Relaxed structures from a DFT study of the aqueous equilibrium [Ba(NH3)(H2O)8]²⁺ ⇌ [Ba(NH3)(OH)(H2O)5]⁺ + 2 H2O + H⁺

They can include metastable forms and fragments. Learned potentials proposed many of the starting structures.

A dissolved species (1 Ba, 19 H, 1 N and 8 O atoms, charge +2, singlet), relaxed in B3LYP-D4 in a continuum of water:
29
pbc="F F F"
Ba -0.029 -0.017 0.074
N -1.498 0.207 2.581
H -1.83 -0.692 2.937
H -0.924 0.613 3.324
H -2.326 0.805 2.506
O 2.457 -1.332 -0.634
O -2.572 -1.24 -0.185
O 0.115 -1.976 -2.077
O 1.979 0.692 1.941
O 0.308 -2.505 1.391
O -1.375 1.206 -2.086
O -0.286 2.799 0.717
O 1.596 2.013 -1.244
H 3.206 -0.85 -1.016
H 2.026 -1.775 -1.389
H -2.943 -1.544 -1.028
H -3.34 -0.99 0.35
H -0.06 -1.711 -2.993
H -0.302 -2.848 -1.988
H 2.906 0.447 1.799
H 2.015 1.582 2.325
H 1.023 -3.097 1.111
H -0.433 -3.094 1.603
H -2.014 0.763 -2.664
H -0.996 1.916 -2.627
H 0.336 3.032 0.002
H -1.092 3.302 0.525
H 1.507 2.188 -2.194
H 2.544 2.108 -1.061

A dissolved species (1 Ba, 17 H, 1 N and 7 O atoms, charge +2, singlet), relaxed in B3LYP-D4 in a continuum of water:
26
pbc="F F F"
Ba -0.055 0.077 0.012
N 2.246 -1.712 -0.082
H 3.072 -1.273 -0.497
H 2.066 -2.555 -0.633
H 2.535 -2.038 0.845
O 2.125 1.378 1.242
O -0.453 -1.427 -2.352
O -0.957 -2.396 1.029
O -0.913 0.403 2.669
O 1.27 1.338 -2.118
O -0.719 2.821 0.282
O -2.762 0.275 -0.749
H -0.861 1.241 3.154
H -1.247 -1.959 -2.513
H -0.783 3.42 -0.478
H -1.757 -2.499 1.567
H 2.845 0.906 1.688
H 1.716 2.197 -2.06
H -1.416 3.116 0.888
H -3.313 -0.477 -1.016
H 1.024 1.246 -3.052
H -0.922 -3.196 0.482
H 2.032 2.21 1.732
H 0.274 -1.947 -2.728
H -3.382 0.919 -0.373
H -1.664 -0.067 3.063

A dissolved species (1 Ba, 15 H, 1 N and 6 O atoms, charge +2, singlet), relaxed in B3LYP-D4 in a continuum of water:
23
pbc="F F F"
Ba -0.059 0.175 -0.054
N 1.549 -0.39 2.282
H 2.445 -0.816 2.028
H 1.779 0.439 2.837
H 1.099 -1.046 2.926
O -2.403 -0.545 1.261
O 0.084 -2.61 0.184
O 1.674 2.367 -0.012
O -1.632 -0.602 -2.225
O -1.624 2.466 0.19
O 1.849 -0.447 -1.984
H -2.674 -1.444 1.507
H -3.103 0.033 1.6
H -0.329 -3.211 -0.455
H 0.861 -3.089 0.511
H 1.497 3.213 -0.452
H 2.64 2.282 -0.014
H -1.34 -0.822 -3.123
H -2.59 -0.749 -2.227
H -1.331 3.382 0.064
H -2.593 2.507 0.174
H 2.286 0.198 -2.561
H 1.913 -1.293 -2.455

A dissolved species (1 Ba, 13 H, 1 N and 5 O atoms, charge +2, singlet), relaxed in B3LYP-D4 in a continuum of water:
20
pbc="F F F"
Ba 0.272 -0.02 -0.154
N -2.271 -0.058 1.137
H -2.474 -0.945 1.606
H -3.046 0.099 0.485
H -2.358 0.667 1.855
O 0.162 -2.671 -0.942
O 1.433 -1.473 1.896
O 0.028 -0.033 -2.899
O -0.42 2.575 -0.858
O 1.965 1.692 1.189
H 1.818 -1.109 2.708
H 0.341 -3.449 -0.39
H 0.15 -0.79 -3.492
H 2.101 2.63 0.985
H -1.098 2.803 -1.513
H -0.401 3.325 -0.245
H 2.667 1.461 1.816
H 1.337 -2.423 2.063
H -0.205 -3.024 -1.767
H 0.001 0.744 -3.48

A dissolved species (1 Ba, 13 H, 1 N and 5 O atoms, charge +2, singlet), relaxed in B3LYP-D4 in a continuum of water:
20
pbc="F F F"
Ba 0.192 0.183 -0.456
N -1.425 -1.94 -1.529
H -1.076 -2.345 -2.403
H -2.384 -1.638 -1.722
H -1.504 -2.72 -0.87
O 1.413 -1.613 1.249
O 0.843 1.855 1.658
O 2.734 0.188 -1.552
O -1.219 2.445 -1.181
O -1.853 -0.225 1.357
H 0.428 2.712 1.842
H 1.042 -1.976 2.068
H 3.543 0.453 -1.086
H -2.004 2.788 -0.725
H -2.518 -0.931 1.357
H -0.898 3.183 -1.722
H -1.928 0.196 2.227
H 1.214 1.565 2.506
H 2.358 -1.829 1.281
H 3.039 -0.351 -2.299

A dissolved species with 12 outer waters (1 Ba, 41 H, 1 N and 19 O atoms, charge +2, singlet), relaxed in B3LYP-D4 in a continuum of water:
62
pbc="F F F"
Ba 0.285 -0.141 0.789
N 1.896 -2.24 2.041
H 2.723 -2.381 1.455
H 1.421 -3.144 2.087
H 2.239 -2.048 2.985
O 2.805 0.958 1.61
O 1.101 -2.159 -1.098
O -1.654 -2.12 1.177
O -0.77 0.107 3.379
O 1.251 1.008 -1.673
O -0.051 2.669 0.985
O -1.998 0.654 -0.779
H -0.822 0.995 3.804
H 0.885 -1.799 -1.988
H 0.004 3.08 0.098
H -2.381 -1.8 1.754
H 3.33 0.932 0.772
H 0.905 1.918 -1.801
H -0.896 2.992 1.369
H -2.222 -0.013 -1.477
H 0.891 0.463 -2.408
H -2.077 -2.6 0.432
H 2.783 1.893 1.864
H 2.089 -2.192 -1.047
H -1.794 1.47 -1.262
H -1.696 -0.218 3.366
O 3.811 -2.091 -0.757
H 4.35 -2.479 -1.462
H 3.934 -1.111 -0.844
O 0.199 3.583 -1.68
H 0.775 4.338 -1.88
H -0.614 3.747 -2.183
O -1.099 2.64 4.461
H -0.286 3.167 4.484
H -1.609 2.99 3.693
O 5.834 2.091 -2.129
H 5.762 3.046 -1.969
H 5.825 2.007 -3.096
O -2.488 -3.49 -1.102
H -1.645 -4.016 -1.157
H -3.214 -4.13 -1.128
O -3.376 -0.784 2.882
H -4.122 -1.052 3.438
H -3.701 -0.055 2.299
O -0.045 -4.614 -1.068
H 0.245 -5.089 -1.861
H 0.443 -3.749 -1.088
O -2.471 3.349 2.183
H -3.071 2.651 1.818
H -2.916 4.197 2.033
O 3.841 0.627 -0.893
H 4.523 1.167 -1.356
H 2.971 0.834 -1.314
O -3.847 1.245 1.121
H -3.249 1.006 0.366
H -4.723 1.39 0.734
O 0.189 -0.888 -3.383
H 0.384 -1.13 -4.3
H -0.779 -1.041 -3.251
O -2.411 -1.277 -2.643
H -3.163 -1.23 -3.252
H -2.506 -2.133 -2.148

A dissolved species with 12 outer waters (1 Ba, 43 H, 1 N and 20 O atoms, charge +2, singlet), relaxed in B3LYP-D4 in a continuum of water:
65
pbc="F F F"
Ba -0.032 -0.472 0.609
N -1.367 -0.287 3.218
H -1.716 -1.187 3.555
H -0.782 0.097 3.962
H -2.182 0.326 3.138
O 2.14 -2.343 -0.273
O -2.918 -0.832 0.468
O -0.036 -1.918 -1.932
O 2.086 -0.345 2.507
O -0.468 -3.1 1.586
O -1.346 1.134 -1.448
O 0.136 2.248 1.614
O 1.869 0.817 -1.146
H 2.953 -1.841 -0.506
H 1.595 -2.379 -1.086
H -3.21 -0.686 -0.458
H -3.334 -0.108 0.996
H 0.019 -1.316 -2.689
H -0.851 -2.455 -2.083
H 2.922 0.034 2.158
H 1.794 0.302 3.187
H 0.213 -3.785 1.407
H -1.32 -3.458 1.26
H -2.049 0.581 -1.853
H -0.737 1.372 -2.183
H 0.928 2.659 1.201
H -0.65 2.703 1.24
H 1.512 1.056 -2.033
H 2.702 0.319 -1.284
O 1.11 4.228 -4.08
H 0.524 4.864 -3.638
H 2.004 4.498 -3.818
O 2.573 2.851 0.447
H 2.33 2.192 -0.258
H 2.839 3.659 -0.016
O 4.217 -0.63 -0.832
H 4.446 -0.089 -0.037
H 5.036 -0.749 -1.335
O 0.992 1.662 4.145
H 0.611 2.013 3.305
H 1.609 2.344 4.451
O -2.999 -3.52 0.491
H -3.13 -2.545 0.619
H -3.781 -3.955 0.861
O -2.201 2.963 0.342
H -2.474 3.812 -0.036
H -1.947 2.383 -0.423
O -2.432 -3.226 -2.163
H -2.7 -3.491 -1.248
H -2.61 -3.987 -2.736
O 4.321 0.942 1.391
H 3.841 1.763 1.124
H 5.082 1.228 1.918
O -3.324 -0.632 -2.281
H -3.098 -1.585 -2.405
H -4.182 -0.493 -2.709
O 1.791 -4.665 1.079
H 2.059 -3.886 0.531
H 1.727 -5.404 0.456
O 0.55 1.648 -3.389
H 0.507 1.134 -4.209
H 0.753 2.579 -3.656
O -3.825 1.352 1.869
H -3.329 2.021 1.338
H -4.76 1.584 1.766

A dissolved species (1 Ba, 16 H, 1 N and 7 O atoms, charge +1, singlet), relaxed in B3LYP-D4 in a continuum of water:
25
pbc="F F F"
Ba -0.165 -0.178 -0.142
N 0.108 -2.651 1.338
H 0.101 -3.487 0.747
H 0.982 -2.687 1.87
H -0.644 -2.781 2.02
O -0.885 0.648 2.57
O 2.218 -1.108 -1.398
O -2.695 -1.372 -0.291
O -0.678 0.038 -2.895
O 2.347 1.535 -0.633
O -1.471 2.287 -0.345
O 1.538 0.974 1.735
H 0.094 0.88 2.435
H -1.338 1.489 2.728
H 2.596 -0.205 -1.419
H 2.269 -1.434 -2.309
H -3.438 -0.971 -0.768
H -3.098 -1.805 0.478
H 0.014 0.261 -3.537
H -1.489 0.423 -3.261
H 2.156 1.437 0.366
H 2.395 2.483 -0.822
H -1.657 2.872 0.406
H -1.461 2.868 -1.121
H 2.2 0.488 2.248

A dissolved species (1 Ba, 14 H, 1 N and 6 O atoms, charge +1, singlet), relaxed in B3LYP-D4 in a continuum of water:
22
pbc="F F F"
Ba 0.127 0.172 -0.453
N -1.564 2.541 -0.216
H -2.09 2.564 0.663
H -1.027 3.412 -0.245
H -2.26 2.613 -0.963
O 0.973 0.951 -2.696
O -0.038 -2.555 -1.223
O 1.157 1.799 1.599
O -2.561 -0.633 -0.559
O 0.4 -1.536 1.916
O 2.687 -0.857 0.411
H 1.38 1.14 -3.551
H -2.91 -1.537 -0.512
H 0.956 2.741 1.71
H 0.028 -2.432 1.945
H 3.241 -1.488 -0.073
H -0.526 -2.826 -2.015
H 2.045 1.686 1.972
H 0.754 -3.116 -1.218
H -3.33 -0.058 -0.421
H 0.312 -1.2 2.821
H 2.247 -1.381 1.108

A dissolved species (1 Ba, 16 H, 1 N and 7 O atoms, charge +1, singlet), relaxed in B3LYP-D4 in a continuum of water:
25
pbc="F F F"
Ba -0.148 -0.168 -0.088
N -0.121 -2.785 1.159
H -0.803 -2.869 1.918
H -0.329 -3.548 0.508
H 0.789 -3.007 1.571
O -0.681 0.67 2.658
O 2.193 -1.212 -1.334
O -2.822 -1.01 -0.154
O -0.63 0.03 -2.838
O 2.322 1.504 -0.755
O -1.432 2.32 -0.31
O 1.689 0.952 1.674
H 0.292 0.887 2.465
H -1.106 1.514 2.872
H 2.591 -0.328 -1.458
H 2.188 -1.62 -2.213
H -3.18 -1.68 0.449
H -3.556 -0.394 -0.304
H 0.063 0.238 -3.484
H -1.452 0.349 -3.241
H 2.215 1.413 0.256
H 2.382 2.451 -0.946
H -1.602 2.873 0.469
H -1.243 2.949 -1.024
H 2.382 0.472 2.15

A dissolved species (1 Ba, 16 H, 1 N and 7 O atoms, charge +1, singlet), relaxed in B3LYP-D4 in a continuum of water:
25
pbc="F F F"
Ba 0.22 -0.007 -0.073
N 0.46 -0.945 -2.811
H 1.41 -1.222 -3.071
H -0.133 -1.757 -3.001
H 0.181 -0.228 -3.486
O -0.776 -0.572 2.549
O 2.062 -0.02 2.096
O -1.976 1.544 -0.788
O 2.125 1.704 -1.196
O 0.81 -2.727 0.28
O -0.447 2.643 0.973
O -2.472 -0.985 -0.68
H -1.121 -1.451 2.774
H -1.377 0.048 2.99
H 2.645 0.707 2.363
H 1.421 -0.115 2.822
H -2.101 1.996 -1.634
H 2.476 2.483 -0.738
H 2.833 1.427 -1.798
H 0.25 -3.44 -0.064
H 1.169 -3.072 1.112
H -1.172 2.394 0.306
H -0.897 2.767 1.821
H -2.493 0.027 -0.772
H -3.098 -1.2 0.027

A dissolved species with 12 outer waters (1 Ba, 40 H, 1 N and 19 O atoms, charge +1, singlet), relaxed in B3LYP-D4 in a continuum of water:
61
pbc="F F F"
Ba -0.103 0.36 -0.528
N 0.103 -0.125 -3.381
H 1.001 -0.56 -3.609
H -0.62 -0.775 -3.7
H 0.028 0.703 -3.976
O -0.85 0.875 2.181
O 2.129 -0.203 1.224
O -2.432 1.727 -0.982
O 1.938 2.127 -1.286
O 0.67 -2.308 -0.854
O -1.447 3.796 0.421
O -2.62 -0.922 -1.246
H -1.091 0 2.566
H -1.566 1.503 2.44
H 2.907 -0.053 0.632
H 2.141 0.519 1.891
H -2.755 2.152 -1.789
H 1.856 2.79 -0.556
H 2.766 1.626 -1.113
H 0.17 -2.973 -1.393
H 0.785 -2.687 0.044
H -1.822 3.05 -0.136
H -1.857 3.653 1.295
H -2.78 0.064 -1.253
H -3.036 -1.238 -0.408
O -4.206 1.333 0.883
H -3.577 1.528 0.102
H -5.096 1.57 0.582
O 3.019 -1.854 -2.205
H 2.197 -2.079 -1.702
H 3.57 -2.65 -2.16
O -1.383 -1.722 2.875
H -1.498 -1.994 3.798
H -0.525 -2.118 2.579
O 1.534 1.912 2.888
H 1.676 2.048 3.837
H 0.615 1.548 2.79
O -0.677 -4.055 -2.434
H -0.091 -4.392 -3.129
H -1.341 -3.489 -2.905
O 3.947 0.274 -0.743
H 3.721 -0.504 -1.311
H 4.927 0.286 -0.653
O 1.025 -2.583 1.89
H 1.585 -3.195 2.389
H 1.557 -1.755 1.768
O 1.288 3.79 0.801
H 0.307 3.795 0.667
H 1.426 3.224 1.591
O -2.814 2.715 2.703
H -3.489 2.262 2.132
H -3.217 2.828 3.576
O 6.704 0.39 -0.432
H 7.189 0.175 -1.245
H 7.031 -0.25 0.22
O -2.472 -2.324 -3.525
H -3.332 -2.699 -3.764
H -2.632 -1.796 -2.698
O -3.685 -1.393 1.257
H -3.899 -0.432 1.258
H -2.899 -1.497 1.835

A dissolved species with 12 outer waters (1 Ba, 42 H, 1 N and 20 O atoms, charge +1, singlet), relaxed in B3LYP-D4 in a continuum of water:
64
pbc="F F F"
Ba 0.22 -0.025 -0.927
N 0.684 -1.639 -3.256
H 1.218 -2.488 -3.057
H -0.19 -1.926 -3.706
H 1.213 -1.106 -3.952
O -1.063 -1.206 1.361
O 1.456 0.805 1.515
O -1.879 1.703 -0.833
O 2.334 1.349 -2.189
O 2.266 -1.837 -0.153
O -0.313 3.678 0.115
O -2.508 -0.788 -1.639
H -1.808 -1.79 1.091
H -1.524 -0.377 1.65
H 2.328 1.251 1.404
H 1.619 -0.02 2.019
H -2.524 2.256 -1.295
H 2.347 2.26 -1.806
H 3.127 0.899 -1.806
H 2.299 -2.693 -0.64
H 2.107 -2.049 0.791
H -0.901 2.965 -0.276
H -0.278 3.453 1.071
H -2.541 0.163 -1.346
H -2.922 -1.324 -0.923
O -2.389 1.178 1.703
H -1.754 1.743 2.198
H -2.272 1.437 0.732
O -0.239 2.613 2.689
H 0.433 1.948 2.406
H 0.066 2.992 3.544
O 3.73 2.206 0.915
H 4.211 2.712 1.587
H 3.267 2.867 0.344
O -3.451 -2.263 0.497
H -3.986 -1.674 1.081
H -3.89 -3.145 0.492
O 2.282 -4.1 -1.722
H 3.087 -4.64 -1.685
H 1.565 -4.717 -1.509
O 2.197 3.692 -0.785
H 2.397 4.578 -1.122
H 1.249 3.717 -0.464
O 1.337 -1.814 2.471
H 1.369 -2.251 3.335
H 0.382 -1.73 2.228
O 0.51 3.774 5.101
H 1.412 4.131 5.103
H 0.494 3.157 5.85
O 1.976 0.874 -4.875
H 2.83 0.969 -5.321
H 2.158 1.093 -3.93
O 4.282 0.012 -0.757
H 3.65 -0.684 -0.467
H 4.226 0.712 -0.073
O -4.606 -4.783 0.434
H -4.613 -5.21 1.305
H -5.539 -4.768 0.165
O -2.396 -1.705 -4.219
H -2.5 -1.38 -3.292
H -3.021 -2.441 -4.295
O -4.633 -0.326 2.071
H -3.849 0.277 2.045
H -4.74 -0.563 3.004
